Relaxed surfaces of YZr3N4 (C2/m)

Miller indices refer to the conventional cell with roughly a = 10.9 Å, b = 3.3 Å, c = 5.7 Å, beta = 100.0°. A slab's termination, or an adsorbate's site, needn't be the most stable one. Unless it was free, the lattice is the bulk crystal's, which may come from another functional.

A (101) slab with YZr beyond the crystal's formula (N36Y10Zr28), relaxed in r2SCAN:
74
Lattice="3.2825 0 0 0 26.3493 0 0 0 26.9344" pbc="T T F"
Y 1.641 21.511 7.503
N 0 23.124 7.642
N 0 26.271 7.624
Zr 1.641 1.386 7.775
Zr 1.641 24.714 7.791
N 1.641 1.639 9.937
Y 0 3.478 9.855
Y 0 16.4 9.918
Zr 0 19.683 9.95
N 1.641 21.36 9.893
Zr 0 22.945 9.934
N 1.641 24.66 9.897
Zr 0 0.036 9.979
N 1.641 11.503 10.039
N 1.641 14.649 10.015
N 1.641 18.128 9.995
N 1.641 5.166 10.087
N 1.641 8.304 10.057
Zr 0 6.727 10.19
Zr 0 9.868 10.224
Zr 0 13.103 10.174
N 0 19.732 12.099
Zr 1.641 1.694 12.208
N 0 16.446 12.213
Zr 1.641 21.381 12.186
N 0 22.953 12.208
Y 1.641 24.703 12.243
N 0 0.116 12.298
N 0 3.326 12.316
N 0 6.59 12.327
N 0 13.247 12.285
Zr 1.641 18.064 12.282
Zr 1.641 4.939 12.354
Zr 1.641 8.243 12.412
N 0 9.824 12.39
Zr 1.641 14.848 12.371
Y 1.641 11.528 12.458
Y 0 19.768 14.477
N 1.641 21.472 14.545
Zr 0 23.053 14.523
Zr 0 0.007 14.581
N 1.641 1.621 14.618
N 1.641 4.831 14.637
Zr 0 16.448 14.564
N 1.641 18.049 14.65
N 1.641 24.706 14.608
Zr 0 3.252 14.726
Y 0 6.593 14.691
N 1.641 8.343 14.727
Zr 0 9.915 14.749
Zr 0 13.232 14.652
N 1.641 14.85 14.722
N 1.641 11.564 14.835
Zr 1.641 21.428 16.71
Zr 1.641 24.569 16.744
Zr 1.641 18.193 16.76
N 0 26.13 16.848
N 0 13.168 16.94
N 0 16.647 16.919
N 0 19.793 16.896
N 0 22.992 16.878
N 0 3.308 16.997
Zr 1.641 4.911 16.956
N 0 6.636 17.037
Zr 1.641 8.351 17
N 0 9.936 17.042
Zr 1.641 11.613 16.985
Y 1.641 14.896 17.016
Y 1.641 1.468 17.08
Zr 0 6.582 19.144
Zr 0 3.56 19.159
N 1.641 5.025 19.311
N 1.641 8.172 19.293
Y 0 9.785 19.431

A (101) slab with N2Y2Zr2 beyond the crystal's formula (N34Y10Zr26), relaxed in r2SCAN:
70
Lattice="3.2825 0 0 0 26.3493 0 0 0 26.9344" pbc="T T F"
Y 0 0.085 7.525
N 1.641 1.762 7.626
Zr 0 3.244 7.77
Zr 1.641 1.588 9.902
N 0 3.311 9.863
Y 1.641 21.323 9.923
Zr 1.641 24.617 9.936
N 0 26.301 9.904
Zr 1.641 5.088 9.962
N 0 6.576 10.003
Y 1.641 8.338 9.966
N 0 16.424 10.041
N 0 19.579 10.019
N 0 23.073 9.992
N 0 10.068 10.06
N 0 13.217 10.069
Zr 1.641 11.632 10.193
Zr 1.641 14.795 10.227
Zr 1.641 18.029 10.184
N 1.641 24.675 12.09
N 1.641 1.553 12.198
Y 0 3.29 12.214
N 1.641 5.047 12.199
N 1.641 21.387 12.214
Zr 0 26.334 12.165
Zr 0 6.641 12.332
N 1.641 8.27 12.272
N 1.641 11.526 12.322
N 1.641 18.177 12.297
Zr 0 23.009 12.275
Zr 0 9.884 12.383
Zr 0 13.17 12.418
N 1.641 14.747 12.406
Zr 0 19.782 12.379
Y 0 16.452 12.458
N 0 0.079 14.529
Zr 1.641 1.656 14.517
Y 1.641 24.724 14.476
N 0 3.3 14.613
Zr 1.641 4.942 14.552
Zr 1.641 8.185 14.603
Zr 1.641 21.393 14.556
N 0 22.998 14.637
N 0 6.556 14.663
N 0 9.779 14.736
Y 1.641 11.536 14.72
N 0 13.273 14.736
Zr 1.641 18.166 14.659
N 0 19.788 14.72
Zr 1.641 14.841 14.77
N 0 16.501 14.845
Zr 0 0.031 16.708
Zr 0 3.194 16.741
Zr 0 23.146 16.751
N 1.641 1.609 16.865
N 1.641 4.758 16.875
N 1.641 8.25 16.931
N 1.641 18.102 16.942
N 1.641 21.596 16.916
N 1.641 24.751 16.894
Y 0 6.487 16.969
Zr 0 9.738 16.972
Zr 0 13.238 17.033
N 1.641 14.875 17.03
Zr 0 16.558 16.999
Y 0 19.852 17.011
N 1.641 11.515 17.071
Zr 1.641 11.582 19.164
N 0 13.064 19.308
Y 1.641 14.741 19.409

A (101) slab with N2YZr3 beyond the crystal's formula (N18Y5Zr15), relaxed in r2SCAN:
38
Lattice="3.2825 0 0 0 13.1746 0 0 0 24.7177" pbc="T T F"
N 0 6.574 7.649
Y 1.641 11.651 7.592
N 0 0.146 7.692
N 0 3.316 7.734
Zr 1.641 8.052 7.79
Zr 1.641 1.743 7.852
Zr 1.641 4.919 7.878
N 1.641 1.656 9.976
N 1.641 8.319 10.046
Zr 0 9.912 10.018
N 1.641 11.548 10.005
Zr 0 13.135 10.006
Zr 0 3.305 10.075
N 1.641 4.856 10.079
Y 0 6.607 10.076
N 0 9.877 12.265
Zr 1.641 11.52 12.3
N 0 13.087 12.329
Y 1.641 1.651 12.359
N 0 3.391 12.389
Zr 1.641 4.957 12.418
Zr 1.641 8.239 12.359
N 0 6.6 12.453
Y 0 9.87 14.642
N 1.641 11.622 14.639
Zr 0 13.172 14.643
N 1.641 1.646 14.742
Zr 0 3.342 14.712
N 1.641 4.929 14.713
Zr 0 6.565 14.7
N 1.641 8.158 14.672
Zr 1.641 11.558 16.84
Zr 1.641 1.559 16.866
Zr 1.641 8.425 16.928
N 0 3.156 17.025
N 0 13.161 16.983
Y 1.641 4.826 17.126
N 0 9.903 17.069

A (101) slab with N2YZr3 beyond the crystal's formula (N38Y10Zr30), relaxed in r2SCAN:
78
Lattice="6.5651 0 0 0 13.1746 0 0 0 24.7177" pbc="T T F"
N 0 0.134 7.723
N 3.283 0.138 7.73
N 0 3.306 7.713
N 3.283 3.317 7.727
N 0 6.57 7.655
N 3.283 9.737 7.683
N 0 9.776 7.693
Y 1.646 11.551 7.67
Y 4.919 11.551 7.67
Zr 1.563 8.272 7.847
Zr 5.002 8.272 7.847
Zr 1.646 1.713 7.85
Zr 4.919 1.713 7.85
Zr 1.556 4.861 7.864
Zr 5.009 4.861 7.864
N 1.643 1.633 9.975
N 4.922 1.633 9.975
N 1.642 8.331 10.03
N 4.923 8.331 10.03
Zr 0 9.925 10.036
Zr 3.283 9.925 10.019
N 1.642 11.552 10.008
N 4.923 11.552 10.008
Zr 0 13.147 10.039
Zr 3.283 13.15 10.037
Zr 0 3.296 10.063
Zr 3.283 3.305 10.071
N 1.643 4.866 10.066
N 4.922 4.866 10.066
Y 0 6.589 10.07
Y 3.283 6.589 10.076
N 0 9.886 12.323
N 3.283 9.88 12.285
Zr 1.644 11.516 12.335
Zr 4.922 11.516 12.335
N 0 13.091 12.336
N 3.283 13.091 12.316
Y 1.641 1.651 12.359
Y 4.924 1.651 12.359
N 0 3.386 12.402
N 3.283 3.386 12.382
Zr 1.639 4.961 12.383
Zr 4.926 4.961 12.383
N 0 6.598 12.433
N 3.283 6.591 12.395
Zr 1.641 8.239 12.359
Zr 4.924 8.239 12.359
Y 0 9.888 14.642
Y 3.283 9.888 14.648
Zr 0 13.173 14.646
Zr 3.283 0.007 14.655
N 1.639 1.67 14.743
N 4.926 1.67 14.743
Zr 0 3.327 14.681
Zr 3.283 3.33 14.679
N 1.64 4.926 14.71
N 4.925 4.926 14.71
Zr 0 6.552 14.699
Zr 3.283 6.552 14.682
N 1.64 8.146 14.688
N 4.925 8.146 14.688
N 1.64 11.611 14.652
N 4.925 11.611 14.652
Zr 1.637 1.59 16.868
Zr 4.928 1.59 16.868
Zr 1.72 8.205 16.871
Zr 4.845 8.205 16.871
Zr 1.726 11.616 16.854
Zr 4.839 11.616 16.854
N 0 3.165 16.988
N 3.283 3.168 16.995
Y 1.637 4.926 17.047
Y 4.928 4.926 17.047
N 0 6.74 17.035
N 3.283 6.702 17.024
N 0 13.16 16.991
N 3.283 13.171 17.005
N 3.283 9.907 17.063
